Relaxed structures from a DFT study of an adatom of F on free-standing monolayer arsenene (buckled honeycomb)

They can include metastable forms and reference structures, such as a clean host or a free molecule. Learned potentials proposed many of the starting structures, and made any amorphous part.

A slab (As72F, net moment 1 μB), relaxed in HSE06:
73
Lattice="21.3954 0 0 -10.6977 18.5289 0 0 0 17" pbc="T T F"
As -3.55 6.153 6.935
As 14.27 6.166 6.945
As -5.337 9.247 6.902
As -1.756 9.246 6.894
As -3.548 12.345 6.888
As 0.032 12.342 6.9
As -1.759 15.441 6.908
As 1.812 15.44 6.948
As 7.133 -0.001 6.98
As 10.712 0 6.952
As 5.352 3.074 7.038
As 8.921 3.086 6.982
As 12.492 3.082 6.972
As 16.063 3.066 7.014
As 0.029 6.144 6.978
As 3.587 6.155 7.011
As 7.146 6.17 7.013
As 10.703 6.174 6.982
As 1.817 9.248 6.95
As 5.379 9.261 7.018
As 8.928 9.272 7.045
As 12.482 9.267 6.981
As -7.12 12.334 6.966
As 3.61 12.347 6.992
As -5.325 15.441 6.965
As 3.594 18.526 7.02
As 1.794 3.045 7.109
As 19.626 3.06 7.061
As 7.175 12.367 7.123
As 10.692 12.377 7.116
As -8.789 15.368 7.076
As 5.38 15.443 7.074
As -7.154 18.522 7.107
As 7.161 18.513 7.199
As 21.37 0 7.313
As 8.903 15.463 7.319
As -3.542 10.283 8.247
As 8.933 1.017 8.33
As 12.477 1.026 8.341
As 10.712 4.11 8.339
As 14.267 4.125 8.336
As -1.773 7.209 8.289
As 1.792 7.207 8.342
As 12.503 7.197 8.328
As 16.067 7.205 8.285
As 0.009 10.288 8.272
As 3.569 10.284 8.35
As 14.309 10.263 8.311
As -5.308 13.359 8.294
As -1.762 13.368 8.252
As 1.785 13.373 8.302
As -3.517 16.448 8.312
As 0.011 16.455 8.294
As 5.384 1.013 8.401
As 16.014 1.051 8.443
As 0 4.133 8.413
As 3.59 4.123 8.416
As 7.155 4.108 8.373
As 17.831 4.142 8.362
As 5.362 7.198 8.376
As 8.936 7.191 8.376
As 7.14 10.27 8.427
As 10.732 10.272 8.407
As 12.556 13.34 8.426
As 5.336 13.376 8.428
As -7.056 16.429 8.422
As 3.547 16.46 8.374
As 1.835 1.043 8.56
As 19.575 1.114 8.58
As 8.931 13.333 8.571
As 7.043 16.465 8.586
As 10.617 16.52 8.734
F 9.608 17.104 10.112

A slab (As72F, net moment 1 μB), relaxed in HSE06:
73
Lattice="21.3954 0 0 -10.6977 18.5289 0 0 0 17" pbc="T T F"
As 10.696 0.009 6.948
As 14.255 6.173 6.949
As 17.829 6.161 6.945
As -1.771 9.252 6.898
As 16.044 9.254 6.903
As 0.017 12.348 6.897
As -3.562 12.35 6.884
As -1.775 15.448 6.902
As 1.796 15.449 6.943
As 7.117 0.007 6.974
As 14.276 0.007 7.021
As 5.334 3.083 7.036
As 8.904 3.095 6.977
As 12.477 3.09 6.973
As 16.047 3.074 7.022
As 0.012 6.151 6.986
As 3.569 6.163 7.012
As 7.128 6.178 7.007
As 10.687 6.182 6.978
As 1.8 9.254 6.951
As 5.362 9.269 7.011
As 8.912 9.28 7.035
As 12.467 9.273 6.975
As 14.262 12.341 6.957
As 3.593 12.355 6.985
As -5.339 15.448 6.957
As 3.527 0.002 7.105
As 1.775 3.052 7.114
As 19.609 3.069 7.07
As 7.159 12.377 7.112
As 10.677 12.385 7.104
As -8.803 15.376 7.063
As 5.364 15.454 7.068
As 7.144 18.522 7.205
As 21.354 0.003 7.32
As 8.891 15.475 7.32
As -3.558 10.292 8.248
As -1.777 13.376 8.248
As 8.916 1.025 8.325
As 12.459 1.034 8.34
As 10.694 4.119 8.336
As 14.249 4.134 8.341
As -1.789 7.217 8.298
As 1.777 7.216 8.346
As 12.485 7.206 8.326
As 16.049 7.214 8.291
As -0.005 10.297 8.273
As 3.554 10.294 8.345
As 14.292 10.272 8.306
As -5.323 13.367 8.287
As 1.77 13.382 8.297
As -3.533 16.456 8.305
As -0.006 16.463 8.289
As 5.369 1.02 8.397
As 15.996 1.058 8.449
As -0.016 4.14 8.421
As 3.574 4.131 8.418
As 7.138 4.117 8.369
As 17.814 4.149 8.372
As 5.347 7.207 8.372
As 8.919 7.2 8.369
As 7.125 10.28 8.417
As 10.715 10.281 8.397
As 12.54 13.349 8.413
As 5.321 13.385 8.419
As -7.073 16.435 8.413
As 3.53 16.467 8.371
As 1.82 1.049 8.562
As 19.559 1.121 8.587
As 8.916 13.34 8.562
As 7.025 16.47 8.586
As 10.596 16.528 8.748
F 9.577 17.117 10.116

A slab (As72F, charge -1), relaxed in HSE06:
73
Lattice="21.3954 0 0 -10.6977 18.5289 0 0 0 17" pbc="T T F"
As -1.784 9.251 6.923
As 1.802 9.254 6.946
As -3.581 12.362 6.92
As 0.012 12.361 6.922
As 0.006 6.139 7.008
As 17.823 6.139 7.031
As 3.578 6.154 7.028
As 16.031 9.248 6.981
As 5.375 9.265 7.027
As 3.602 12.367 7.005
As 14.22 12.356 7.001
As -5.372 15.478 7.001
As -1.776 15.463 6.979
As 1.812 15.466 7.029
As 12.433 15.47 7.048
As 3.53 0.009 7.139
As 7.13 0.006 7.066
As 10.713 0.013 7.084
As 1.774 3.042 7.145
As 5.351 3.073 7.1
As 8.924 3.089 7.105
As 12.492 3.083 7.141
As 7.147 6.168 7.078
As 10.703 6.169 7.105
As 14.261 6.158 7.085
As 8.93 9.271 7.099
As 12.476 9.264 7.066
As 7.168 12.385 7.143
As 10.673 12.381 7.138
As 14.299 0.011 7.181
As 19.611 3.025 7.162
As 16.056 3.053 7.182
As 5.403 15.474 7.16
As 8.954 15.494 7.415
As 7.176 18.504 7.386
As 10.672 18.469 7.417
As -1.775 7.222 8.33
As 1.781 7.218 8.342
As -3.555 10.303 8.284
As 0 10.295 8.273
As 3.555 10.291 8.341
As -5.35 13.384 8.309
As -1.785 13.369 8.284
As 1.774 13.368 8.328
As 8.912 1.015 8.443
As 3.569 4.131 8.443
As 5.341 7.211 8.396
As 12.493 7.217 8.444
As 16.068 7.222 8.387
As 7.123 10.286 8.442
As 14.291 10.3 8.375
As 12.504 13.432 8.406
As -7.162 16.426 8.407
As -3.557 16.444 8.375
As -0.003 16.445 8.385
As 5.359 1.011 8.46
As 12.47 1.019 8.496
As -0.004 4.14 8.456
As 7.131 4.118 8.454
As 10.696 4.119 8.48
As 14.268 4.133 8.497
As 17.851 4.141 8.478
As 8.915 7.207 8.453
As 10.719 10.296 8.459
As 5.328 13.375 8.454
As 3.556 16.441 8.476
As 1.831 1.047 8.601
As 16.023 1.043 8.618
As 8.924 13.333 8.599
As 19.623 1.089 8.733
As 7.086 16.431 8.732
As 10.655 16.494 8.902
F 9.267 17.294 10.08

A slab (As72F, charge -1), relaxed in HSE06:
73
Lattice="21.3954 0 0 -10.6977 18.5289 0 0 0 17" pbc="T T F"
As -1.783 9.239 6.878
As 1.808 9.253 6.942
As 16.021 9.253 6.947
As -3.581 12.359 6.879
As 0.016 12.359 6.877
As -1.783 15.466 6.919
As 7.117 0.024 7.026
As 10.714 0.024 7.027
As 0.019 6.126 6.992
As 17.809 6.126 6.995
As 3.608 12.367 7.003
As 14.222 12.366 7.008
As -5.384 15.468 6.993
As 1.818 15.469 6.992
As 19.611 3.025 7.075
As 5.335 3.094 7.106
As 8.915 3.103 7.079
As 12.495 3.094 7.11
As 3.57 6.164 7.055
As 7.137 6.179 7.095
As 10.694 6.179 7.099
As 14.26 6.164 7.061
As 5.37 9.268 7.06
As 8.915 9.275 7.127
As 12.46 9.267 7.066
As 3.517 0.015 7.162
As 14.313 0.016 7.163
As 1.769 3.046 7.159
As 16.059 3.047 7.162
As 7.161 12.38 7.175
As 10.669 12.38 7.178
As 5.409 15.475 7.173
As 12.421 15.474 7.176
As 8.915 15.494 7.41
As 17.898 0.009 7.455
As 21.328 0.007 7.455
As -3.551 10.298 8.24
As -0.014 10.298 8.237
As -1.782 13.375 8.23
As -1.782 7.209 8.287
As -5.327 13.375 8.3
As 1.763 13.375 8.297
As -3.554 16.455 8.326
As -0.011 16.455 8.326
As 8.915 1.016 8.396
As -0.054 4.118 8.422
As 17.883 4.119 8.424
As 1.764 7.231 8.353
As 5.333 7.212 8.427
As 12.495 7.212 8.433
As 16.066 7.231 8.359
As 3.539 10.302 8.352
As 14.29 10.302 8.358
As 5.365 1.023 8.451
As 12.465 1.023 8.453
As 3.556 4.138 8.465
As 7.132 4.117 8.453
As 10.697 4.117 8.456
As 14.273 4.138 8.471
As 8.914 7.203 8.468
As 7.115 10.285 8.48
As 10.714 10.285 8.483
As 5.314 13.38 8.47
As 12.515 13.38 8.473
As -7.109 16.449 8.463
As 3.544 16.449 8.462
As 1.826 1.062 8.628
As 16.005 1.062 8.63
As 8.914 13.346 8.623
As 7.072 16.443 8.758
As 10.758 16.442 8.759
As 19.613 0.976 8.948
F 8.914 17.914 10.123

A slab (As72F, charge +1), relaxed in rev-vdW-DF2:
73
Lattice="21.5585 0 0 -10.7793 18.6702 0 0 0 17" pbc="T T F"
As -0.001 0.269 7.221
As -8.754 15.424 7.226
As 8.753 15.424 7.224
As 3.632 0.024 7.385
As 17.925 0.024 7.383
As 10.779 12.401 7.39
As 5.396 3.134 7.522
As 8.983 3.114 7.541
As 12.574 3.114 7.54
As 16.161 3.135 7.521
As -1.805 3.177 7.498
As 1.804 3.177 7.499
As 10.779 6.223 7.545
As 8.967 9.319 7.527
As 12.59 9.319 7.527
As -7.135 12.408 7.502
As 7.134 12.408 7.5
As -5.331 15.532 7.497
As 5.329 15.532 7.494
As -3.572 18.666 7.519
As 3.57 18.666 7.518
As -3.587 6.248 7.612
As 3.585 6.248 7.612
As 7.176 6.23 7.57
As 14.381 6.23 7.571
As -0.001 6.256 7.63
As -5.367 9.33 7.614
As 5.365 9.33 7.612
As -3.566 12.431 7.63
As 3.565 12.43 7.628
As -1.781 15.54 7.607
As 1.779 15.54 7.606
As -0.001 18.66 7.564
As -1.789 9.341 7.68
As 1.787 9.34 7.679
As -0.001 12.436 7.677
As 10.779 16.598 7.997
As 1.806 1.023 8.778
As 19.75 1.023 8.777
As 8.999 13.482 8.781
As 12.558 13.482 8.783
As -7.192 16.613 8.778
As 7.191 16.613 8.775
As 5.375 1.029 8.872
As 8.977 1.043 8.943
As 12.58 1.043 8.942
As 16.182 1.029 8.871
As -0.001 4.13 8.948
As 3.6 4.134 8.948
As 7.188 4.141 8.946
As 10.779 4.148 8.94
As 14.369 4.141 8.946
As 17.957 4.134 8.948
As 8.989 7.262 8.949
As 12.568 7.262 8.95
As 10.778 10.389 8.879
As -5.406 13.495 8.949
As 5.405 13.495 8.946
As -3.602 16.611 8.945
As 3.601 16.611 8.943
As 5.401 7.254 9.004
As 16.156 7.254 9.005
As 7.202 10.374 8.951
As 14.355 10.373 8.952
As -1.804 13.496 9.048
As 1.803 13.496 9.047
As 0 16.61 8.997
As -1.803 7.249 9.051
As 1.801 7.25 9.051
As -3.606 10.374 9.052
As 0 10.373 9.091
As 3.605 10.374 9.051
F 10.778 16.597 9.779

A slab (As72F, net moment 1 μB), relaxed in rev-vdW-DF2:
73
Lattice="21.5585 0 0 -10.7793 18.6702 0 0 0 17" pbc="T T F"
As -3.603 12.453 6.843
As 7.18 0.008 6.925
As 10.788 0.008 6.901
As 8.98 3.116 6.931
As 12.583 3.108 6.931
As 0.012 6.197 6.932
As 10.774 6.223 6.932
As 14.37 6.212 6.901
As 17.971 6.204 6.895
As -1.791 9.328 6.851
As 1.813 9.326 6.895
As 12.566 9.336 6.926
As 16.161 9.334 6.859
As 0.009 12.446 6.851
As 3.622 12.45 6.932
As 14.354 12.451 6.905
As -8.881 15.499 6.883
As -5.403 15.572 6.904
As -1.8 15.565 6.858
As 1.816 15.563 6.894
As 3.554 0.017 7.048
As 14.403 0.002 6.974
As 5.38 3.102 6.983
As 16.183 3.085 6.975
As 19.78 3.071 7.014
As 3.597 6.207 6.951
As 7.187 6.223 6.951
As 5.406 9.34 6.951
As 8.986 9.349 6.984
As 10.745 12.471 7.049
As 5.435 15.564 7.013
As 1.787 3.067 7.063
As 7.221 12.478 7.063
As 7.228 18.647 7.174
As 9.053 15.605 7.343
As 10.774 18.589 7.343
As -3.594 10.377 8.237
As -1.801 13.483 8.236
As 8.993 1.031 8.308
As 12.568 1.034 8.325
As 7.195 4.149 8.347
As 10.783 4.147 8.322
As 14.371 4.157 8.326
As 17.965 4.167 8.348
As -1.803 7.274 8.277
As 1.793 7.27 8.317
As 5.388 7.262 8.341
As 8.987 7.253 8.347
As 12.586 7.254 8.309
As 16.172 7.268 8.272
As -0.007 10.377 8.252
As 3.583 10.371 8.317
As 14.387 10.361 8.292
As -5.39 13.484 8.271
As 1.782 13.483 8.277
As -3.576 16.589 8.291
As -0.005 16.59 8.271
As 3.578 16.587 8.347
As 5.416 1.025 8.377
As 16.135 1.057 8.437
As -0.014 4.171 8.398
As 3.602 4.161 8.388
As 7.18 10.359 8.389
As 10.803 10.356 8.378
As 5.363 13.486 8.398
As 12.598 13.524 8.355
As -7.21 16.556 8.354
As 1.85 1.063 8.56
As 19.727 1.12 8.585
As 8.988 13.427 8.561
As 7.097 16.585 8.584
As 10.683 16.653 8.943
F 9.469 17.351 10.157

A slab (As72F, charge -1), relaxed in r2SCAN+rVV10:
73
Lattice="21.371 0 0 -10.6855 18.5078 0 0 0 17" pbc="T T F"
As -1.777 9.24 7.026
As -3.569 12.343 7.025
As 0.014 12.344 7.026
As 7.119 0.009 7.136
As 10.696 0.009 7.136
As 0.013 6.137 7.096
As 17.803 6.136 7.094
As 3.57 6.156 7.14
As 14.245 6.155 7.136
As 1.8 9.244 7.066
As 16.016 9.243 7.064
As 5.359 9.253 7.14
As 12.456 9.253 7.138
As 3.598 12.344 7.095
As 14.219 12.343 7.094
As -5.362 15.445 7.093
As -1.778 15.44 7.064
As 1.807 15.446 7.094
As 3.534 0.009 7.204
As 14.281 0.007 7.204
As 19.593 3.026 7.175
As 1.777 3.053 7.206
As 5.341 3.08 7.182
As 8.908 3.087 7.169
As 12.475 3.079 7.179
As 16.038 3.051 7.204
As 7.13 6.165 7.171
As 10.684 6.165 7.169
As 8.907 9.259 7.182
As 7.152 12.358 7.206
As 10.665 12.358 7.206
As 12.42 15.449 7.175
As 5.398 15.45 7.174
As 8.91 15.464 7.397
As 7.164 18.485 7.396
As 10.652 18.487 7.396
As -1.778 7.202 8.421
As -3.551 10.284 8.391
As -0.003 10.286 8.392
As -5.335 13.362 8.42
As -1.778 13.358 8.391
As 1.78 13.363 8.421
As 5.352 1.016 8.538
As 8.908 1.014 8.511
As 12.463 1.015 8.537
As -0.023 4.117 8.514
As 3.559 4.122 8.54
As 7.126 4.11 8.541
As 10.69 4.11 8.539
As 14.256 4.121 8.537
As 17.836 4.117 8.513
As 1.771 7.208 8.463
As 5.336 7.202 8.514
As 8.908 7.197 8.541
As 12.48 7.201 8.511
As 16.044 7.207 8.46
As 3.549 10.287 8.462
As 7.114 10.28 8.54
As 10.701 10.28 8.539
As 14.268 10.284 8.461
As 5.329 13.385 8.514
As 12.488 13.383 8.514
As -7.128 16.425 8.513
As -3.556 16.433 8.459
As -0.001 16.432 8.46
As 3.574 16.425 8.512
As 1.809 1.042 8.641
As 16.006 1.04 8.64
As 8.909 13.337 8.642
As 19.593 1.037 8.785
As 7.12 16.445 8.784
As 10.7 16.446 8.783
F 8.906 17.481 9.975

A slab (As72F, charge -1), relaxed in rev-vdW-DF2:
73
Lattice="21.5585 0 0 -10.7793 18.6702 0 0 0 17" pbc="T T F"
As -1.797 9.323 7.008
As -3.606 12.453 7.012
As 0.01 12.454 7.012
As 7.179 0.011 7.125
As 10.786 0.011 7.124
As 19.764 3.054 7.136
As 0.012 6.193 7.072
As 3.6 6.213 7.124
As 14.365 6.212 7.123
As 17.955 6.192 7.071
As 1.813 9.328 7.051
As 5.404 9.337 7.129
As 12.562 9.336 7.13
As 16.152 9.326 7.05
As 3.625 12.454 7.083
As 14.338 12.454 7.082
As -5.413 15.583 7.08
As -1.798 15.577 7.051
As 1.818 15.582 7.08
As 3.563 0.011 7.183
As 14.4 0.009 7.183
As 1.792 3.083 7.179
As 5.385 3.109 7.168
As 8.982 3.117 7.162
As 12.579 3.11 7.167
As 16.173 3.08 7.177
As 7.191 6.221 7.164
As 10.774 6.222 7.164
As 8.983 9.34 7.175
As 7.21 12.467 7.191
As 10.756 12.467 7.191
As 5.439 15.585 7.156
As 12.525 15.588 7.153
As 8.981 15.602 7.36
As 7.22 18.649 7.354
As 10.74 18.653 7.353
As -1.796 7.263 8.422
As -3.586 10.375 8.399
As -0.008 10.376 8.399
As -5.386 13.482 8.431
As -1.798 13.476 8.401
As 1.791 13.482 8.432
As 5.394 1.026 8.546
As 8.982 1.024 8.524
As 12.571 1.026 8.545
As 17.995 4.149 8.505
As -0.029 4.151 8.508
As 3.584 4.159 8.545
As 14.381 4.158 8.543
As 1.782 7.273 8.468
As 5.378 7.267 8.526
As 12.588 7.266 8.526
As 16.185 7.27 8.466
As 3.575 10.378 8.473
As 14.39 10.378 8.473
As 5.373 13.504 8.523
As 12.592 13.507 8.522
As -7.197 16.573 8.518
As -3.591 16.578 8.47
As -0.004 16.578 8.47
As 3.602 16.572 8.519
As 1.815 1.052 8.633
As 16.147 1.05 8.633
As 7.184 4.147 8.556
As 10.781 4.148 8.555
As 8.983 7.262 8.559
As 7.174 10.374 8.553
As 10.792 10.374 8.554
As 8.983 13.463 8.643
As 19.757 1.039 8.772
As 7.179 16.596 8.774
As 10.785 16.598 8.77
F 8.98 17.668 9.992
